Relaxed surfaces of WLiO3 (P-1)

Miller indices refer to the conventional cell with roughly a = 5.6 Å, b = 5.8 Å, c = 5.5 Å, alpha = 52.9°, beta = 53.4°, gamma = 53.1°. A slab's termination, or an adsorbate's site, needn't be the most stable one. Unless it was free, the lattice is the bulk crystal's, which may come from another functional.

A (111) slab (6 Li, 18 O and 6 W atoms), relaxed in r2SCAN:
30
Lattice="5.0207 0 0 2.3945 4.3525 0 0 0 28.6448" pbc="T T F"
Li 2.688 3.975 7.715
O 4.491 3.933 8.16
O 4.364 1.151 8.354
O 1.896 2.378 8.4
W 5.347 2.649 9.346
W 2.877 0.827 9.502
O 1.32 1.103 10.47
O 3.9 2.311 10.539
O 6.114 3.879 10.7
Li 2.908 3.851 11.507
Li 5.408 2.453 12.267
O 2.192 2.425 13.053
O 4.394 3.979 13.209
O 4.615 0.832 13.291
W 3.035 1.096 14.193
W 2.966 3.625 14.452
O 1.608 0.742 15.436
O 6.407 3.889 15.354
O 3.81 2.296 15.592
Li 5.614 2.269 16.378
Li 3.094 0.87 17.137
O 4.909 0.842 17.945
O 2.102 2.41 18.106
O 4.682 3.618 18.175
W 3.125 3.894 19.143
W 5.676 2.072 19.299
O 4.106 2.343 20.245
O 6.659 3.57 20.291
O 1.511 0.788 20.485
Li 3.313 0.747 20.929
